Relaxed crystal structures

K2SiN2 (Ibam), relaxed in HSE06:
{"group": "Ibam", "cell": {"a": 6.394, "b": 10.732, "c": 4.874}, "sites": [["K", "8j", 0.1498, 0.3445, 0], ["Si", "4a", 0, 0, 0.25], ["N", "8j", 0.1453, 0.0834, 0]]}

Mg2BeN2 (Ibam), relaxed in HSE06:
{"group": "Ibam", "cell": {"a": 4.865, "b": 8.423, "c": 4.432}, "sites": [["Mg", "8j", 0.1574, 0.3531, 0], ["Be", "4a", 0, 0, 0.25], ["N", "8j", 0.2161, 0.1072, 0]]}

CaBe2N2 (I4/mcm), relaxed in HSE06:
{"group": "I4/mcm", "cell": {"a": 5.524, "c": 6.858}, "sites": [["Ca", "4a", 0, 0, 0.25], ["Be", "8h", 0.126, 0.626, 0], ["N", "8h", 0.3306, 0.8306, 0]]}

BeB2N2 (P3m1), relaxed in HSE06:
{"group": "P3m1", "cell": {"a": 2.566, "c": 5.6}, "sites": [["B", "1a", 0, 0, 0.163], ["B", "1a", 0, 0, 0.8527], ["N", "1b", "1/3", "2/3", 0.29], ["N", "1c", "2/3", "1/3", 0.7566], ["Be", "1c", "2/3", "1/3", 0.4728]]}

CaBe2N2 (P4/mbm), relaxed in HSE06:
{"group": "P4/mbm", "cell": {"a": 5.504, "c": 3.548}, "sites": [["Ca", "2a", 0, 0, 0], ["Be", "4h", 0.1264, 0.6264, 0.5], ["N", "4h", 0.3304, 0.8304, 0.5]]}

ZnBe2N2 (P42/nmc), relaxed in HSE06:
{"group": "P4_2/nmc", "origin": 1, "cell": {"a": 3.016, "c": 9.212}, "sites": [["Zn", "2a", 0, 0, 0], ["Be", "4c", 0, 0, 0.265], ["N", "4d", 0, 0.5, 0.1547]]}

ZnBe2N2 (P-4m2), relaxed in HSE06:
{"group": "P-4m2", "cell": {"a": 2.993, "c": 4.676}, "sites": [["Zn", "1a", 0, 0, 0], ["Be", "1c", 0.5, 0.5, 0.5], ["Be", "1d", 0, 0, 0.5], ["N", "2g", 0, 0.5, 0.3114]]}

ZnBe2N2 (P63mc), relaxed in HSE06:
{"group": "P6_3mc", "cell": {"a": 2.949, "c": 10.831}, "sites": [["Zn", "2b", "1/3", "2/3", 0.114], ["Be", "2a", 0, 0, 0.3131], ["Be", "2b", "1/3", "2/3", 0.446], ["N", "2a", 0, 0, -0.0024], ["N", "2b", "1/3", "2/3", 0.2911]]}

ZnBe2N2 (I4/mmm), relaxed in HSE06:
{"group": "I4/mmm", "cell": {"a": 3.108, "c": 10.431}, "sites": [["Zn", "2a", 0, 0, 0], ["Be", "4d", 0, 0.5, 0.25], ["N", "4e", 0, 0, 0.1738]]}

ZnBe2N2 (I-4m2), relaxed in HSE06:
{"group": "I-4m2", "cell": {"a": 3.051, "c": 19.7}, "sites": [["Zn", "2a", 0, 0, 0], ["Zn", "2c", 0, 0.5, 0.25], ["Be", "4f", 0, 0.5, 0.129], ["Be", "4f", 0, 0.5, 0.8632], ["N", "4e", 0, 0, 0.092], ["N", "4e", 0, 0, 0.3226]]}

ZnBe2N2 (P63mc), relaxed in PBEsol:
{"group": "P6_3mc", "cell": {"a": 2.948, "c": 10.808}, "sites": [["Zn", "2b", "1/3", "2/3", 0.114], ["Be", "2a", 0, 0, 0.3119], ["Be", "2b", "1/3", "2/3", 0.4464], ["N", "2a", 0, 0, -0.0031], ["N", "2b", "1/3", "2/3", 0.2904]]}

ZnBe2N2 (P-3m1), relaxed in PBEsol:
{"group": "P-3m1", "cell": {"a": 2.949, "c": 10.988}, "sites": [["Zn", "2d", "1/3", "2/3", 0.0993], ["Be", "2c", 0, 0, 0.2872], ["Be", "2d", "1/3", "2/3", 0.4317], ["N", "1a", 0, 0, 0], ["N", "1b", 0, 0, 0.5], ["N", "2d", "1/3", "2/3", 0.2818]]}

ZnBe2N2 (R-3m), relaxed in PBEsol:
{"group": "R-3m", "cell": {"a": 2.95, "c": 32.676}, "sites": [["Zn", "6c", 0, 0, 0.0776], ["Be", "6c", 0, 0, 0.3122], ["Be", "6c", 0, 0, 0.1895], ["N", "6c", 0, 0, 0.3671], ["N", "6c", 0, 0, 0.1338]]}

ZnBe2N2 (Amm2), relaxed in HSE06:
{"group": "Amm2", "cell": {"a": 2.993, "b": 3.11, "c": 9.867}, "sites": [["Zn", "2a", 0, 0, 0.195], ["Be", "2a", 0, 0, 0.4369], ["Be", "2b", 0.5, 0, 0.9192], ["N", "2a", 0, 0, 0.0044], ["N", "2b", 0.5, 0, 0.3333]]}

ZnBe2N2 (Amm2), relaxed in HSE06:
{"group": "Amm2", "cell": {"a": 3.008, "b": 3.057, "c": 19.107}, "sites": [["Zn", "2a", 0, 0, 0.0986], ["Zn", "2b", 0.5, 0, 0.8405], ["Be", "2a", 0, 0, 0.2263], ["Be", "2b", 0.5, 0, 0.7117], ["Be", "2b", 0.5, 0, 0.9645], ["Be", "2a", 0, 0, 0.456], ["N", "2a", 0, 0, 0.0013], ["N", "2b", 0.5, 0, 0.1714], ["N", "2a", 0, 0, 0.7624], ["N", "2b", 0.5, 0, 0.4121]]}
